Relaxed crystal structures

SrHg2Se2S (Cmc21), relaxed in r2SCAN+rVV10:
{"group": "Cmc2_1", "cell": {"a": 11.58, "b": 7.452, "c": 7.354}, "sites": [["Sr", "4a", 0, 0.3129, 0], ["Hg", "8b", 0.1643, 0.1598, 0.486], ["Se", "8b", 0.1809, 0.4305, 0.6966], ["S", "4a", 0, 0.0384, 0.308]]}

CaHg2Se2S (Cmc21), relaxed in r2SCAN+rVV10:
{"group": "Cmc2_1", "cell": {"a": 11.597, "b": 7.177, "c": 7.176}, "sites": [["Ca", "4a", 0, 0.3066, 0], ["Hg", "8b", 0.1651, 0.1716, 0.4756], ["Se", "8b", 0.1702, 0.436, 0.7123], ["S", "4a", 0, 0.0362, 0.299]]}
